Relaxed structures: P63/mmc Zr(10-10) on Fm-3m ScS(100)

5 cells of Zr(10-10) on 6 of ScS(100), with [2-423] along [01-3]; the film is strained by +1.7% and −3.9% in the plane and +0.7% along its normal. The learned potential PET-MAD placed the film on the substrate, for up to three pairs of terminations. DFT then relaxed up to 6 Å on each side of the interface, with the rest of the substrate held and the rest of the film rigid, and the same atoms of each slab alone.

The interface (S30Sc30Zr50), relaxed in r2SCAN+rVV10:
110
Lattice="3.6805 7.3609 0 -7.3609 7.3609 0 0 0 38.4" pbc="T T F"
S -1.841 5.516 6.737
S 1.84 5.516 6.737
S -5.521 9.196 6.737
S -1.841 9.196 6.737
S 1.84 9.196 6.737
S -1.84 12.876 6.737
Sc 0 3.675 7.043
Sc -3.681 7.355 7.043
Sc 0 7.355 7.043
Sc -3.681 11.036 7.043
Sc 0 11.036 7.043
Sc -3.681 14.716 7.043
Sc -1.839 5.517 9.422
Sc 1.841 5.517 9.422
Sc -5.52 9.197 9.422
Sc -1.839 9.197 9.422
Sc 1.841 9.197 9.422
Sc -1.839 12.878 9.422
S -0.001 3.676 9.505
S -3.682 7.356 9.505
S -0.001 7.356 9.505
S -3.682 11.037 9.505
S -0.001 11.037 9.505
S -3.682 14.717 9.505
Sc 0 0 12.048
S -1.84 1.84 12.048
Sc -3.68 3.68 12.048
Sc 0 3.681 12.048
S -5.521 5.521 12.048
S -1.84 5.521 12.048
S 1.84 5.521 12.048
Sc -3.681 7.361 12.048
Sc 0 7.361 12.048
S -5.521 9.201 12.048
S -1.84 9.201 12.048
Sc -3.681 11.041 12.048
S -7.329 7.329 14.609
S -0.009 7.348 14.598
Sc -5.501 9.194 14.64
S -3.669 11.034 14.578
S -3.659 3.669 14.655
S -0.014 3.689 14.67
Sc 1.841 5.52 14.677
S -3.685 7.353 14.73
Sc 1.838 9.179 14.652
Sc -1.87 5.54 14.824
Sc -1.823 9.201 14.757
Sc -1.802 12.83 14.805
Sc 0.121 7.353 17.085
S -5.562 9.226 17.118
Sc -3.776 11.046 17.059
S -1.73 1.759 17.165
S 1.851 5.505 17.187
Sc 0.095 10.862 17.199
Sc -3.588 14.618 17.161
Sc -0.029 3.726 17.341
S -1.844 9.217 17.361
S -1.873 5.588 17.494
Sc -3.738 7.463 17.462
S -1.777 12.744 17.708
Zr 2.378 8.524 19.642
Zr -5.746 9.465 19.623
Zr -3.478 5.161 19.692
Zr -2.408 10.696 19.692
Zr 1.889 5.407 19.769
Zr -0.98 6.889 19.822
Zr -6.365 6.448 20.22
Zr -0.67 3.945 20.645
Zr -3.484 8.053 20.826
Zr -0.003 9.663 20.777
Zr -4.347 10.581 22.286
Zr 0.227 1.505 22.385
Zr 0.975 7.273 22.377
Zr -1.261 11.939 22.439
Zr -2.105 5.943 22.537
Zr -1.674 8.953 23.248
Zr -3.835 13.343 23.346
Zr -2.376 2.961 23.378
Zr 0.509 4.468 23.415
Zr -4.602 7.527 23.446
Zr -3.516 5.23 25.249
Zr -0.571 6.702 25.249
Zr 2.373 8.175 25.249
Zr -5.724 9.647 25.249
Zr -2.779 11.119 25.249
Zr -0.939 3.758 26.186
Zr 2.005 5.23 26.186
Zr -6.092 6.702 26.186
Zr -3.147 8.175 26.186
Zr -0.203 9.647 26.186
Zr 0.156 1.548 28.052
Zr -2.052 5.965 28.052
Zr 0.892 7.437 28.052
Zr -4.261 10.382 28.052
Zr -1.316 11.854 28.052
Zr -2.419 3.021 28.966
Zr 0.526 4.493 28.966
Zr -4.627 7.437 28.966
Zr -1.683 8.909 28.966
Zr -3.891 13.326 28.966
Zr -3.528 5.222 30.802
Zr -0.584 6.695 30.802
Zr 2.361 8.167 30.802
Zr -5.736 9.639 30.802
Zr -2.792 11.111 30.802
Zr -0.951 3.748 31.712
Zr 1.994 5.22 31.712
Zr -6.103 6.693 31.712
Zr -3.159 8.165 31.712
Zr -0.215 9.637 31.712

The strained slab of P63/mmc Zr(10-10) alone (Zr50), relaxed in r2SCAN+rVV10:
50
Lattice="3.6805 7.3609 0 -7.3609 7.3609 0 0 0 25.6" pbc="T T F"
Zr -3.541 5.162 6.754
Zr -0.553 6.666 6.812
Zr 2.451 8.179 6.753
Zr -5.817 9.548 6.778
Zr -2.641 11.15 6.788
Zr -0.948 3.742 7.647
Zr -6.068 6.67 7.621
Zr -0.145 9.594 7.649
Zr 2.058 5.182 7.692
Zr -3.158 8.157 7.691
Zr 0.18 1.517 9.524
Zr -2.036 5.938 9.524
Zr 0.939 7.399 9.523
Zr -4.231 10.348 9.528
Zr -1.276 11.819 9.524
Zr -2.389 2.987 10.463
Zr 0.551 4.464 10.459
Zr -4.602 7.407 10.465
Zr -1.651 8.872 10.458
Zr -3.858 13.288 10.465
Zr -3.492 5.196 12.334
Zr -0.547 6.668 12.334
Zr 2.397 8.14 12.334
Zr -5.7 9.612 12.334
Zr -2.756 11.085 12.334
Zr -0.915 3.724 13.271
Zr 2.029 5.196 13.271
Zr -6.068 6.668 13.271
Zr -3.124 8.14 13.271
Zr -0.179 9.612 13.271
Zr 0.18 1.514 15.137
Zr -2.029 5.931 15.137
Zr 0.916 7.403 15.137
Zr -4.237 10.347 15.137
Zr -1.293 11.819 15.137
Zr -2.395 2.986 16.051
Zr 0.549 4.458 16.051
Zr -4.603 7.403 16.051
Zr -1.659 8.875 16.051
Zr -3.867 13.291 16.051
Zr -3.504 5.188 17.887
Zr -0.56 6.66 17.887
Zr 2.385 8.132 17.887
Zr -5.712 9.605 17.887
Zr -2.768 11.077 17.887
Zr -0.927 3.714 18.797
Zr 2.017 5.186 18.797
Zr -6.08 6.658 18.797
Zr -3.135 8.13 18.797
Zr -0.191 9.603 18.797
